Relaxed crystal structures

CoMnGaCrN4 (P4/nmm), relaxed in r2SCAN:
{"group": "P4/nmm", "origin": 2, "cell": {"a": 4.144, "c": 8.205}, "sites": [["Co", "2c", 0.25, 0.25, 0.2464], ["Mn", "2a", 0.75, 0.25, 0], ["Ga", "2b", 0.75, 0.25, 0.5], ["Cr", "2c", 0.25, 0.25, 0.7581], ["N", "2c", 0.25, 0.25, 0.4977], ["N", "2c", 0.25, 0.25, 1.0061], ["N", "4f", 0.75, 0.25, 0.2453]]}

CoMnGaCrN4 (Pc), relaxed in r2SCAN:
{"group": "Pn", "cell": {"a": 6.369, "b": 5.416, "c": 5.172, "beta": 89.88}, "sites": [["Cr", "2a", 0, 0.828, 0], ["Mn", "2a", 0.496, 0.8386, 0.0014], ["Co", "2a", 0.2501, 0.3212, 0.0069], ["Ga", "2a", 0.75, 0.3334, 0.0046], ["N", "2a", 1.0032, 0.8182, 0.355], ["N", "2a", 0.4956, 0.8492, 0.3915], ["N", "2a", 0.2629, 0.329, 0.3861], ["N", "2a", 0.7347, 0.3334, 0.3813]]}

CoMnGaCrN4 (P3m1), relaxed in r2SCAN:
{"group": "P3m1", "cell": {"a": 3.017, "c": 10.069}, "sites": [["N", "1a", 0, 0, 0], ["Mn", "1b", "1/3", "2/3", 0.1194], ["N", "1c", "2/3", "1/3", 0.2211], ["Cr", "1a", 0, 0, 0.3594], ["N", "1b", "1/3", "2/3", 0.4498], ["Ga", "1b", "1/3", "2/3", 0.64], ["N", "1c", "2/3", "1/3", 0.7131], ["Co", "1c", "2/3", "1/3", 0.9007]]}

CoMnGaCrN4 (P3m1), relaxed in r2SCAN:
{"group": "P3m1", "cell": {"a": 3.039, "c": 58.583}, "sites": [["N", "1a", 0, 0, 0], ["Mn", "1b", "1/3", "2/3", 0.0194], ["N", "1c", "2/3", "1/3", 0.0414], ["Mn", "1a", 0, 0, 0.0611], ["N", "1b", "1/3", "2/3", 0.0816], ["Mn", "1c", "2/3", "1/3", 0.1022], ["N", "1a", 0, 0, 0.1227], ["Mn", "1b", "1/3", "2/3", 0.1431], ["N", "1c", "2/3", "1/3", 0.1634], ["Mn", "1a", 0, 0, 0.184], ["N", "1b", "1/3", "2/3", 0.2046], ["Mn", "1c", "2/3", "1/3", 0.2257], ["N", "1a", 0, 0, 0.2451], ["Cr", "1b", "1/3", "2/3", 0.2648], ["N", "1c", "2/3", "1/3", 0.2837], ["Cr", "1a", 0, 0, 0.3038], ["N", "1b", "1/3", "2/3", 0.3226], ["Cr", "1c", "2/3", "1/3", 0.3429], ["N", "1a", 0, 0, 0.3615], ["Cr", "1b", "1/3", "2/3", 0.382], ["N", "1c", "2/3", "1/3", 0.4004], ["Cr", "1a", 0, 0, 0.4211], ["N", "1b", "1/3", "2/3", 0.4391], ["Cr", "1c", "2/3", "1/3", 0.4611], ["N", "1a", 0, 0, 0.4765], ["Ga", "1a", 0, 0, 0.5091], ["N", "1b", "1/3", "2/3", 0.5215], ["Ga", "1b", "1/3", "2/3", 0.5543], ["N", "1a", 0, 0, 0.5667], ["Ga", "1a", 0, 0, 0.5996], ["N", "1b", "1/3", "2/3", 0.6119], ["Ga", "1b", "1/3", "2/3", 0.6448], ["N", "1a", 0, 0, 0.6571], ["Ga", "1a", 0, 0, 0.69], ["N", "1b", "1/3", "2/3", 0.7023], ["Ga", "1b", "1/3", "2/3", 0.7353], ["N", "1a", 0, 0, 0.7473], ["Co", "1a", 0, 0, 0.7796], ["N", "1b", "1/3", "2/3", 0.7876], ["Co", "1b", "1/3", "2/3", 0.8189], ["N", "1c", "2/3", "1/3", 0.8298], ["Co", "1c", "2/3", "1/3", 0.8607], ["N", "1a", 0, 0, 0.8701], ["Co", "1a", 0, 0, 0.9012], ["N", "1b", "1/3", "2/3", 0.9111], ["Co", "1b", "1/3", "2/3", 0.9423], ["N", "1c", "2/3", "1/3", 0.9523], ["Co", "1c", "2/3", "1/3", 0.9833]]}

CoMnGaCrN4 (Amm2), relaxed in r2SCAN:
{"group": "Amm2", "cell": {"a": 2.942, "b": 2.995, "c": 35.985}, "sites": [["Mn", "2a", 0, 0, 0], ["N", "2b", 0.5, 0, 0.5005], ["Mn", "2b", 0.5, 0, 0.5592], ["N", "2a", 0, 0, 0.0575], ["Cr", "2a", 0, 0, 0.1173], ["N", "2b", 0.5, 0, 0.6137], ["Cr", "2b", 0.5, 0, 0.6802], ["N", "2a", 0, 0, 0.1715], ["N", "2b", 0.5, 0, 0.7292], ["Ga", "2a", 0, 0, 0.7612], ["N", "2a", 0, 0, 0.2947], ["Ga", "2b", 0.5, 0, 0.328], ["N", "2b", 0.5, 0, 0.8609], ["Co", "2a", 0, 0, 0.8942], ["N", "2a", 0, 0, 0.4196], ["Co", "2b", 0.5, 0, 0.447]]}

CoMnGaCrN4 (Pmn21), relaxed in r2SCAN:
{"group": "Pmn2_1", "cell": {"a": 3.162, "b": 37.449, "c": 4.365}, "sites": [["Co", "2a", 0, 0.0618, 0.0125], ["Co", "2a", 0, 0.3078, 0], ["Co", "2a", 0, 0.8144, 0.0122], ["Mn", "2a", 0, 0.1445, 0.0273], ["Mn", "2a", 0, 0.7316, 0.018], ["Mn", "2a", 0, 0.9776, 0.0306], ["Ga", "2a", 0, 0.3925, 0.0234], ["Ga", "2a", 0, 0.4786, 0.0236], ["Ga", "2a", 0, 0.5648, 0.0238], ["Cr", "2a", 0, 0.2247, 0.0104], ["Cr", "2a", 0, 0.6524, 0.0172], ["Cr", "2a", 0, 0.8982, 0.0146], ["N", "2a", 0, 0.0198, 0.7763], ["N", "2a", 0, 0.1033, 0.7507], ["N", "2a", 0, 0.1854, 0.769], ["N", "2a", 0, 0.2652, 0.7682], ["N", "2a", 0, 0.3514, 0.752], ["N", "2a", 0, 0.4357, 0.7766], ["N", "2a", 0, 0.5217, 0.7768], ["N", "2a", 0, 0.6082, 0.7768], ["N", "2a", 0, 0.6904, 0.7636], ["N", "2a", 0, 0.7732, 0.7482], ["N", "2a", 0, 0.8572, 0.7796], ["N", "2a", 0, 0.9374, 0.7694]]}
